Relaxed surfaces of YTbLi2Te4 (P2/m)

Miller indices refer to the conventional cell with roughly a = 14.3 Å, b = 4.3 Å, c = 7.5 Å, beta = 100.1°. A slab's termination, or an adsorbate's site, needn't be the most stable one. Unless it was free, the lattice is the bulk crystal's, which may come from another functional.

A (31-1) slab (16 Li, 8 Tb, 32 Te and 8 Y atoms), relaxed in r2SCAN+rVV10 with the first 32 atoms held:
64
Lattice="8.6201 0 0 -0.1771 17.2639 0 0 0 24.8859" pbc="T T F"
Tb 4.171 4.315 10.843
Li 8.39 13.069 10.755
Y 0 0 10.91
Li 4.31 0 10.91
Te 2.124 2.128 10.926
Te 6.45 2.179 10.901
Te 2.026 6.47 10.869
Te 6.389 6.455 10.917
Li -0.089 8.632 10.91
Y 4.221 8.632 10.91
Te 2.054 10.809 10.903
Te 1.993 15.085 10.919
Te 6.318 15.136 10.895
Te 6.417 10.794 10.952
Tb 4.272 12.948 10.977
Li 0.053 4.195 11.065
Li 6.202 15.231 13.821
Tb 1.984 6.478 13.909
Te 8.459 8.632 13.934
Te 4.308 0.035 13.96
Li 2.122 2.162 13.976
Y 6.432 2.162 13.976
Te 4.263 4.341 13.966
Te 8.557 4.29 13.991
Te 4.202 8.617 13.982
Y 2.034 10.794 13.976
Li 6.344 10.794 13.976
Te 4.229 12.956 14.017
Te 8.486 12.971 13.969
Tb 2.084 15.111 14.043
Te 8.425 17.247 13.985
Li 6.486 6.357 14.13
Te 8.513 4.275 7.541
Te -0.131 13.027 7.642
Te 4.134 17.25 7.585
Te 4.285 4.317 7.801
Te 4.314 8.632 7.799
Te -0.039 8.659 7.757
Tb 6.427 2.147 7.91
Te 4.162 12.909 7.871
Y 2.058 15.103 7.943
Te -0.159 17.255 7.859
Li 1.845 6.416 7.96
Y 6.508 6.481 7.976
Tb 6.486 10.792 7.995
Li 1.87 10.964 8.026
Li 2.17 2.021 8.095
Li 6.249 15.12 8.067
Li 4.262 0.141 16.791
Li 0.006 4.306 16.819
Y 4.198 4.323 16.943
Li 4.385 8.462 16.86
Tb 8.39 8.635 16.891
Y 8.367 12.945 16.909
Li 4.41 13.01 16.926
Tb 0.005 0.016 16.976
Te 6.415 2.171 17.027
Te 2.093 6.517 17.015
Te 1.942 10.794 17.086
Te 6.294 10.767 17.129
Te 1.97 15.109 17.085
Te 6.386 6.399 17.243
Te 2.122 2.176 17.301
Te 6.362 15.151 17.345

A (001) slab (16 Li, 8 Tb, 32 Te and 8 Y atoms), relaxed in r2SCAN+rVV10:
64
Lattice="8.6851 0 0 0 14.3428 0 0 0 30.0285" pbc="T T F"
Li 6.526 1.414 8.132
Li 8.675 8.217 8.326
Te 4.301 2.729 8.576
Te 0.03 2.783 8.597
Te 2.167 9.876 8.553
Te 6.523 9.904 8.56
Li 2.204 4.192 9.561
Li 6.477 4.17 9.58
Tb 4.323 11.603 9.727
Tb 0.023 11.624 9.773
Te 6.508 13.739 10.215
Te 2.182 13.716 10.28
Te 0.003 6.485 10.438
Te 4.342 6.476 10.473
Y 0.015 1.432 11.163
Y 4.331 1.434 11.166
Y 2.202 8.399 11.333
Y 6.486 8.402 11.326
Te 2.169 3.294 12.333
Te 6.518 3.279 12.352
Te 4.348 10.414 12.36
Te 8.682 10.382 12.381
Li 2.158 12.758 13.214
Tb 4.351 5.27 13.343
Li 6.529 12.718 13.326
Tb 8.679 5.256 13.364
Te 4.352 0.067 13.985
Te 8.678 0.077 13.985
Te 2.165 7.243 14.164
Te 6.522 7.246 14.164
Li 2.17 2.01 15.01
Li 6.513 2.018 15.019
Li 0.002 9.18 15.016
Li 4.344 9.191 15.013
Te 2.179 11.125 15.865
Te 6.508 11.129 15.865
Te 0.009 3.961 16.044
Te 4.335 3.952 16.044
Li 2.186 5.653 16.703
Tb 0.008 13.102 16.686
Tb 4.336 13.115 16.664
Li 6.501 5.614 16.814
Te 4.34 7.989 17.648
Te 2.175 0.75 17.677
Te 6.512 0.734 17.695
Te 0.006 7.957 17.668
Y 2.143 9.969 18.703
Y 6.545 9.972 18.695
Y 4.358 2.597 18.865
Y 8.674 2.594 18.862
Te 0 11.895 19.555
Te 4.346 11.886 19.591
Te 6.525 4.655 19.749
Te 2.165 4.632 19.813
Tb 4.366 6.747 20.256
Tb 8.665 6.768 20.302
Li 2.134 14.201 20.448
Li 6.546 14.179 20.468
Te 4.372 1.246 21.432
Te 8.643 1.299 21.453
Te 2.18 8.467 21.469
Te 6.51 8.495 21.475
Li 4.333 10.155 21.703
Li 2.184 2.614 21.897

A (101) slab (8 Li, 4 Tb, 16 Te and 4 Y atoms), relaxed in r2SCAN+rVV10 with the first 16 atoms held:
32
Lattice="4.3425 0 0 0 17.3113 0 0 0 24.5768" pbc="T T F"
Te 2.171 6.493 10.732
Te 2.171 15.077 10.704
Tb 0 17.205 10.685
Te 2.171 2.139 10.771
Y 0 4.316 10.752
Tb 0 8.738 10.818
Te 2.171 10.866 10.799
Li 0 12.971 10.752
Li 2.171 2.364 13.769
Te 0 4.331 13.758
Li 2.171 6.473 13.786
Te 0 8.615 13.813
Li 2.171 10.583 13.803
Te 0 12.955 13.806
Y 2.171 15.129 13.786
Te 0 17.302 13.766
Te 0 12.992 7.639
Li 2.171 15.381 7.746
Te 0 17.301 7.749
Li 2.171 2.14 7.827
Te 0 4.267 7.813
Li 2.171 6.001 7.829
Te 0 8.74 7.777
Y 2.171 10.941 7.812
Li 0 0.319 16.529
Tb 0 4.227 16.616
Y 0 8.601 16.67
Tb 0 12.97 16.701
Te 2.171 15.033 16.973
Te 2.171 2.216 17.062
Te 2.171 6.487 17.213
Te 2.171 10.742 17.215
